Relaxed surfaces of Ca5P3O13 (P-3)

Miller indices refer to the conventional cell with roughly a = 9.4 Å, c = 6.9 Å. A slab's termination, or an adsorbate's site, needn't be the most stable one. Unless it was free, the lattice is the bulk crystal's, which may come from another functional.

A (0001) slab (20 Ca, 52 O and 12 P atoms), relaxed in r2SCAN:
84
Lattice="9.3508 0 0 -4.6754 8.0981 0 0 0 28.5144" pbc="T T F"
Ca 0 5.399 7.679
O 0.619 3.027 7.844
O -2.363 6.048 7.844
O 1.744 7.121 7.844
O 0 0 9.042
O 5.868 1.242 9.014
O 2.817 2.396 9.014
O 5.341 4.461 9.014
P 1.516 3.196 9.083
P -2.665 5.187 9.083
P 1.149 7.813 9.083
Ca 2.209 0.051 9.197
Ca 8.202 1.888 9.197
O -1.447 4.236 9.235
O 1.73 4.727 9.235
Ca 3.615 6.159 9.197
O -0.283 7.233 9.235
O 0.719 2.77 10.34
O -2.636 6.09 10.34
O 1.917 7.336 10.34
Ca 4.675 2.699 10.406
Ca 0 5.399 10.914
O 2.433 0.51 11.511
O 7.693 1.852 11.511
O 3.901 5.736 11.511
O 4.853 1.008 12.168
O 3.122 3.391 12.168
O 6.052 3.699 12.168
P 3.559 0.246 12.528
Ca 1.098 2.167 12.514
P 7.358 2.959 12.528
P 3.109 4.893 12.528
Ca -3.348 6.064 12.514
Ca 2.25 7.966 12.514
O -0.823 3.954 12.598
O 1.663 5.408 12.598
O -0.839 6.834 12.598
O 0 0 13.582
O 3.061 0.809 13.875
O 7.12 2.247 13.875
O 3.845 5.042 13.875
Ca 4.675 2.699 14.116
Ca 0 5.399 14.398
O 0.83 3.056 14.639
O -2.444 5.851 14.639
O 1.614 7.289 14.639
O 0 0 14.933
O 5.515 1.264 15.916
O 3.013 2.69 15.916
O 5.499 4.144 15.916
Ca 2.426 0.132 16
Ca 8.023 2.034 16
P 1.567 3.205 15.987
P -2.683 5.139 15.987
Ca 3.577 5.931 16
P 1.116 7.852 15.987
O -1.376 4.399 16.346
O 1.554 4.707 16.346
O -0.178 7.09 16.346
O 0.775 2.362 17.004
O -3.017 6.246 17.004
O 2.243 7.588 17.004
Ca 4.675 2.699 17.6
Ca 0 5.399 18.108
O 2.758 0.762 18.174
O 7.312 2.008 18.174
O 3.956 5.328 18.174
O 4.959 0.865 19.28
Ca 1.061 1.939 19.318
O 2.945 3.371 19.28
O 6.122 3.862 19.28
Ca -3.527 6.21 19.318
Ca 2.466 8.047 19.318
P 3.526 0.285 19.431
P 7.341 2.911 19.431
P 3.16 4.902 19.431
O 0 0 19.472
O -0.666 3.637 19.5
O 1.858 5.703 19.5
O -1.192 6.856 19.5
O 2.932 0.977 20.671
O 7.039 2.05 20.671
O 4.056 5.071 20.671
Ca 4.675 2.699 20.835

A (0001) slab (20 Ca, 52 O and 12 P atoms), relaxed in r2SCAN with the first 34 atoms held:
84
Lattice="9.3508 0 0 -4.6754 8.0981 0 0 0 28.9335" pbc="T T F"
O 0 0 11.803
Ca 2.277 0.063 12.698
O 5.579 1.292 12.709
Ca 8.157 1.941 12.698
O 3.005 2.621 12.709
O 5.442 4.185 12.709
Ca 3.591 6.094 12.698
P 1.59 3.213 12.782
P -2.688 5.114 12.782
P 1.098 7.869 12.782
O -1.388 4.311 13.01
O 1.636 4.741 13.01
O -0.248 7.145 13.01
O 0.795 2.516 13.9
O -2.894 6.152 13.9
O 2.099 7.528 13.9
Ca 4.675 2.699 14.349
Ca 0 5.399 14.584
O 2.576 0.57 15.033
O 7.569 1.946 15.033
O 3.881 5.582 15.033
O 4.924 0.953 15.923
O 3.039 3.357 15.923
O 6.063 3.787 15.923
P 3.577 0.229 16.151
Ca 1.084 2.004 16.235
P 7.364 2.984 16.151
O -0.767 3.913 16.224
P 3.085 4.885 16.151
O 1.67 5.477 16.224
Ca -3.482 6.157 16.235
O -0.903 6.806 16.224
Ca 2.398 8.035 16.235
O 0 0 17.131
Ca 4.675 2.699 7.701
O 2.574 0.767 8.117
O 7.4 1.846 8.117
O 4.052 5.485 8.117
O 4.905 0.899 9.035
O 3.001 3.401 9.035
O 6.12 3.799 9.035
P 3.493 0.258 9.241
P 7.381 2.896 9.241
P 3.152 4.945 9.241
O -0.681 3.7 9.298
O 1.812 5.658 9.298
O -1.131 6.838 9.298
Ca 1.091 2.013 9.48
Ca -3.477 6.147 9.48
Ca 2.386 8.036 9.48
O 0 0 10.292
O 2.975 0.855 10.582
O 7.123 2.149 10.582
O 3.928 5.094 10.582
Ca 0 5.399 10.857
Ca 4.675 2.699 10.998
O 0.808 2.99 11.476
O -2.49 5.903 11.476
O 1.682 7.302 11.476
O 2.994 0.796 17.457
O 7.165 2.195 17.457
O 3.868 5.108 17.457
Ca 0 5.399 17.936
Ca 4.675 2.699 18.077
O 0.747 3.004 18.351
O -2.447 5.949 18.351
O 1.7 7.243 18.351
O 0 0 18.641
Ca 2.289 0.062 19.453
Ca 8.153 1.952 19.453
Ca 3.585 6.085 19.453
O 5.806 1.26 19.636
O 2.864 2.44 19.636
O 5.356 4.398 19.636
P 1.523 3.154 19.692
P -2.706 5.202 19.692
P 1.183 7.84 19.692
O -1.445 4.299 19.898
O 1.675 4.697 19.898
O -0.23 7.2 19.898
O 0.623 2.613 20.816
O -2.724 6.252 20.816
O 2.101 7.331 20.816
Ca 0 5.399 21.233
